Relaxed structures: Cmmm BiTi8O7(010) on Fddd TiSi2(111)

2 cells of BiTi8O7(010) on 2 of TiSi2(111), with [001] along [01-1]; the film is strained by −0.8% and −3.5% in the plane and +1.6% along its normal. The learned potential PET-MAD placed the film on the substrate, for up to three pairs of terminations. DFT then relaxed up to 6 Å on each side of the interface, with the rest of the substrate held and the rest of the film rigid, and the same atoms of each slab alone.

The interface (4 Bi, 28 O, 32 Si and 48 Ti atoms), relaxed in r2SCAN+rVV10:
112
Lattice="-3.557 4.729 0 -5.956 -4.729 0 0 0 44.8" pbc="T T F"
Si -7.118 -0.76 6.991
Si -2.362 -0.76 6.991
Si -5.821 -2.696 7.569
Si -4.622 2.034 7.569
Ti -4.694 -0.42 7.914
Ti -3.495 4.309 7.914
Ti -7.077 1.538 8.714
Ti -2.32 1.538 8.714
Si -7.031 -0.974 9.325
Si -2.275 -0.974 9.325
Si -5.867 -3.79 10.056
Si -4.668 0.939 10.056
Si -4.738 -1.561 10.328
Si -3.538 3.168 10.328
Si -7.139 0.414 11.302
Si -2.383 0.414 11.302
Ti -7.081 -2.147 11.612
Ti -5.882 2.582 11.612
Ti -4.715 -0.218 12.519
Ti -3.515 4.511 12.519
Si -4.694 -2.74 12.843
Si -3.495 1.989 12.843
Si -7.072 -0.826 13.772
Si -2.316 -0.826 13.772
Si -5.935 1.402 14.052
Si -1.179 1.402 14.052
Si -4.756 -1.414 14.982
Si -3.557 3.315 14.982
Ti -8.293 0.793 15.306
Ti -3.536 0.793 15.306
Ti -7.139 -2.009 16.23
Ti -5.935 2.712 16.238
Si -5.89 0.159 16.516
Si -1.132 0.16 16.5
Si -4.711 -2.57 17.51
Si -3.528 2.163 17.506
Si -8.345 -0.377 17.814
Si -3.572 -0.376 17.804
Si -5.917 1.496 18.51
Si -1.208 1.498 18.463
Ti -4.778 3.744 19.139
Ti -5.949 -0.99 19.165
Ti -4.708 -3.701 19.915
Ti -3.51 1.002 19.914
Si -2.525 3.35 20.491
Si -3.684 -1.37 20.615
Si -6.997 -3.195 20.76
Si -5.822 1.45 20.83
Ti -0.434 -0.307 22.41
Ti -4.388 0.373 22.792
Ti -2.348 1.963 22.982
Ti -2.569 -1.915 23.148
O -4.223 2.468 23.136
O -2.378 0.005 23.17
Bi -5.419 -2.338 23.315
Bi -7.222 0.021 23.252
O -4.372 0.366 25.119
O -2.281 2.087 25.137
O -2.583 -2.002 25.17
O -0.493 -0.264 25.223
Ti -6.532 -3.203 26.04
Ti -4.311 -1.44 26.023
Ti -8.317 -0.833 26.029
Ti -6.076 0.903 26.021
O -4.522 -3.503 26.188
O -6.309 -1.139 26.177
Ti -1.541 -1.131 26.587
Ti -3.337 1.216 26.561
Ti -4.527 -3.504 28.139
Ti -6.306 -1.139 28.139
O -1.548 -1.141 28.596
O -3.327 1.224 28.596
Ti -3.561 -0.826 28.717
Ti -1.314 0.914 28.713
Ti -5.34 1.538 28.717
Ti -3.092 3.279 28.713
O -5.557 -4.347 29.612
O -3.499 -2.661 29.611
O -7.335 -1.983 29.612
O -5.277 -0.296 29.611
Ti -5.571 -4.359 31.626
Ti -3.467 -2.639 31.628
O -5.413 -2.32 31.628
Ti -7.35 -1.995 31.626
Ti -5.246 -0.275 31.628
O -7.191 0.044 31.628
Bi -2.433 0.048 31.627
Bi -4.212 2.413 31.627
O -5.573 -4.369 33.633
O -3.481 -2.639 33.634
O -7.351 -2.004 33.633
O -5.259 -0.274 33.634
Ti -3.55 -0.823 34.56
Ti -1.325 0.915 34.564
Ti -5.329 1.542 34.56
Ti -3.104 3.279 34.564
O -1.548 -1.136 34.691
O -3.327 1.229 34.691
Ti -4.526 -3.502 35.06
Ti -6.305 -1.138 35.06
Ti -1.55 -1.135 36.719
Ti -3.328 1.23 36.719
O -4.526 -3.503 37.051
O -6.305 -1.139 37.051
Ti -6.558 -3.213 37.165
Ti -4.271 -1.425 37.16
Ti -8.337 -0.849 37.165
Ti -6.05 0.939 37.16
O -2.646 -2.057 37.997
O -0.45 -0.22 37.999
O -4.424 0.307 37.997
O -2.228 2.145 37.999

The strained slab of Cmmm BiTi8O7(010) alone (4 Bi, 28 O and 32 Ti atoms), relaxed in r2SCAN+rVV10:
64
Lattice="-3.557 4.729 0 -5.956 -4.729 0 0 0 28.8" pbc="T T F"
Bi -5.501 -2.376 6.566
O -2.522 -0.012 7.116
O -4.301 2.353 7.164
Bi -7.279 -0.012 7.32
Ti -2.701 -2.007 7.526
Ti -0.584 -0.373 7.534
Ti -4.462 0.349 7.535
Ti -2.344 1.983 7.525
O -2.655 -2.015 9.437
O -0.642 -0.346 9.444
O -4.403 0.322 9.444
O -2.39 1.991 9.437
Ti -6.619 -3.251 10.33
Ti -4.383 -1.502 10.331
Ti -8.376 -0.868 10.294
Ti -6.183 0.845 10.294
O -4.633 -3.529 10.389
O -6.368 -1.224 10.389
Ti -1.617 -1.22 10.921
Ti -3.429 1.196 10.921
Ti -4.612 -3.558 12.434
Ti -6.39 -1.194 12.434
O -1.632 -1.195 12.89
O -3.411 1.17 12.89
Ti -3.645 -0.881 13.011
Ti -1.398 0.86 13.007
Ti -5.424 1.484 13.011
Ti -3.176 3.225 13.007
O -5.641 -4.402 13.907
O -3.583 -2.715 13.905
O -7.419 -2.037 13.907
O -5.361 -0.35 13.905
Ti -5.655 -4.414 15.921
Ti -3.551 -2.694 15.923
O -5.497 -2.375 15.922
Ti -7.434 -2.049 15.921
Ti -5.33 -0.329 15.923
O -7.275 -0.01 15.922
Bi -2.517 -0.006 15.921
Bi -4.296 2.359 15.921
O -5.657 -4.423 17.927
O -3.565 -2.693 17.928
O -7.436 -2.059 17.927
O -5.343 -0.329 17.928
Ti -3.634 -0.877 18.854
Ti -1.409 0.86 18.858
Ti -5.413 1.487 18.854
Ti -3.188 3.225 18.858
O -1.632 -1.19 18.985
O -3.411 1.175 18.985
Ti -4.61 -3.557 19.354
Ti -6.389 -1.192 19.354
Ti -1.634 -1.189 21.014
Ti -3.412 1.176 21.014
O -4.61 -3.557 21.346
O -6.389 -1.193 21.346
Ti -6.642 -3.267 21.459
Ti -4.355 -1.479 21.455
Ti -8.421 -0.903 21.459
Ti -6.134 0.885 21.455
O -2.73 -2.112 22.291
O -0.534 -0.274 22.294
O -4.508 0.253 22.291
O -2.312 2.091 22.294

The interface (4 Bi, 28 O, 32 Si and 48 Ti atoms), relaxed in r2SCAN+rVV10:
112
Lattice="-3.557 4.729 0 -5.956 -4.729 0 0 0 44.8" pbc="T T F"
Si -7.118 -0.76 7.003
Si -2.362 -0.76 7.003
Si -5.821 -2.696 7.581
Si -4.622 2.034 7.581
Ti -4.694 -0.42 7.926
Ti -3.495 4.309 7.926
Ti -7.077 1.538 8.726
Ti -2.32 1.538 8.726
Si -7.031 -0.974 9.338
Si -2.275 -0.974 9.338
Si -5.867 -3.79 10.068
Si -4.668 0.939 10.068
Si -4.738 -1.561 10.34
Si -3.538 3.168 10.34
Si -7.139 0.414 11.314
Si -2.383 0.414 11.314
Ti -7.081 -2.147 11.624
Ti -5.882 2.582 11.624
Ti -4.715 -0.218 12.531
Ti -3.515 4.511 12.531
Si -4.694 -2.74 12.855
Si -3.495 1.989 12.855
Si -7.072 -0.826 13.784
Si -2.316 -0.826 13.784
Si -5.935 1.402 14.065
Si -1.179 1.402 14.065
Si -4.756 -1.414 14.994
Si -3.557 3.315 14.994
Ti -8.293 0.793 15.318
Ti -3.536 0.793 15.318
Ti -7.113 -2.002 16.271
Ti -5.932 2.714 16.253
Si -1.119 0.153 16.491
Si -5.892 0.209 16.551
Si -4.656 -2.656 17.5
Si -3.598 2.202 17.495
Si -3.63 -0.351 17.718
Si -8.393 -0.346 17.863
Si -1.43 1.471 18.419
Si -5.887 1.51 18.733
Ti -6.073 -1.11 18.866
Ti -1.212 -0.942 19.13
Si -3.699 -1.393 19.905
Ti -3.544 1.08 20.083
Ti -8.038 1.01 20.207
Si -8.449 -1.355 20.495
Si -6.947 -3.273 20.677
Si -5.638 0.127 20.857
O -4.066 -3.129 22.322
O -1.97 -1.372 22.446
O -5.779 -0.651 22.396
O -3.739 1.005 22.382
Ti -5.768 -2.564 23.187
Ti -7.58 -0.183 23.237
Ti -2.04 0.428 23.203
Ti -3.821 2.805 23.2
O -5.998 -4.604 23.383
O -7.763 -2.221 23.396
Ti -3.025 -2.24 23.763
Ti -4.756 0.164 23.862
Ti -5.999 -4.59 25.361
Ti -7.765 -2.237 25.363
O -3.02 -2.232 25.782
O -4.79 0.138 25.835
Ti -5.012 -1.914 25.915
Ti -2.788 -0.185 25.919
Ti -6.792 0.455 25.923
Ti -4.575 2.195 25.914
O -4.963 -3.739 26.814
O -6.741 -1.374 26.816
O -1.063 -0.715 26.82
O -2.848 1.648 26.815
Ti -4.937 -3.73 28.823
O -6.883 -3.411 28.823
Ti -6.716 -1.366 28.823
O -8.661 -1.046 28.823
Bi -3.903 -1.042 28.821
Ti -1.085 -0.721 28.821
Bi -5.682 1.322 28.821
Ti -2.863 1.643 28.821
O -4.97 -3.754 30.837
O -6.748 -1.39 30.837
O -1.071 -0.708 30.838
O -2.849 1.656 30.838
Ti -5.031 -1.92 31.73
Ti -2.789 -0.176 31.733
Ti -6.809 0.445 31.73
Ti -4.567 2.189 31.733
O -3.019 -2.23 31.853
O -4.798 0.134 31.853
Ti -5.995 -4.595 32.31
Ti -7.774 -2.23 32.31
Ti -3.024 -2.232 33.843
Ti -4.802 0.132 33.843
O -5.999 -4.598 34.307
O -7.778 -2.233 34.307
Ti -5.775 -2.55 34.399
Ti -7.554 -0.186 34.399
Ti -2.043 0.45 34.398
Ti -3.822 2.815 34.398
O -4.056 -3.091 35.318
O -1.987 -1.375 35.313
O -5.834 -0.727 35.318
O -3.766 0.989 35.313
Ti -4.095 -3.078 37.205
Ti -1.95 -1.405 37.202
Ti -5.873 -0.714 37.205
Ti -3.728 0.959 37.202
O -3.914 -1.06 37.508
O -5.693 1.305 37.508
Bi -6.887 -3.421 37.895
Bi -8.666 -1.057 37.895

The strained slab of Cmmm BiTi8O7(010) alone (4 Bi, 28 O and 32 Ti atoms), relaxed in r2SCAN+rVV10:
64
Lattice="-3.557 4.729 0 -5.956 -4.729 0 0 0 28.8" pbc="T T F"
O -4.076 -3.113 6.72
O -1.96 -1.338 6.72
O -5.854 -0.748 6.72
O -3.738 1.027 6.72
O -5.996 -4.589 7.506
Ti -5.743 -2.514 7.51
O -7.775 -2.225 7.506
Ti -7.521 -0.15 7.51
Ti -2.072 0.428 7.511
Ti -3.85 2.792 7.511
Ti -3.018 -2.225 8.036
Ti -4.796 0.139 8.036
Ti -5.995 -4.589 9.562
Ti -7.774 -2.224 9.562
O -3.018 -2.225 10.04
O -4.797 0.14 10.04
Ti -5.019 -1.911 10.167
Ti -2.795 -0.174 10.165
Ti -6.798 0.453 10.167
Ti -4.574 2.191 10.165
O -4.976 -3.743 11.043
O -6.755 -1.379 11.043
O -1.06 -0.706 11.042
O -2.839 1.658 11.042
Ti -4.941 -3.726 13.052
O -6.887 -3.407 13.051
Ti -6.72 -1.361 13.052
O -8.665 -1.042 13.051
Bi -3.907 -1.038 13.05
Ti -1.089 -0.717 13.05
Bi -5.686 1.327 13.05
Ti -2.867 1.648 13.05
O -4.974 -3.75 15.066
O -6.752 -1.385 15.066
O -1.075 -0.704 15.067
O -2.853 1.661 15.067
Ti -5.035 -1.915 15.959
Ti -2.793 -0.171 15.962
Ti -6.813 0.449 15.959
Ti -4.571 2.193 15.962
O -3.023 -2.226 16.082
O -4.802 0.139 16.082
Ti -5.999 -4.59 16.539
Ti -7.778 -2.226 16.539
Ti -3.028 -2.228 18.072
Ti -4.806 0.136 18.072
O -6.003 -4.593 18.536
O -7.782 -2.229 18.536
Ti -5.779 -2.546 18.628
Ti -7.557 -0.181 18.628
Ti -2.047 0.455 18.627
Ti -3.826 2.819 18.627
O -4.059 -3.087 19.546
O -1.991 -1.371 19.542
O -5.838 -0.723 19.546
O -3.77 0.994 19.542
Ti -4.099 -3.074 21.433
Ti -1.954 -1.401 21.43
Ti -5.877 -0.709 21.433
Ti -3.732 0.963 21.43
O -3.918 -1.055 21.737
O -5.697 1.309 21.737
Bi -6.891 -3.417 22.123
Bi -8.67 -1.052 22.123
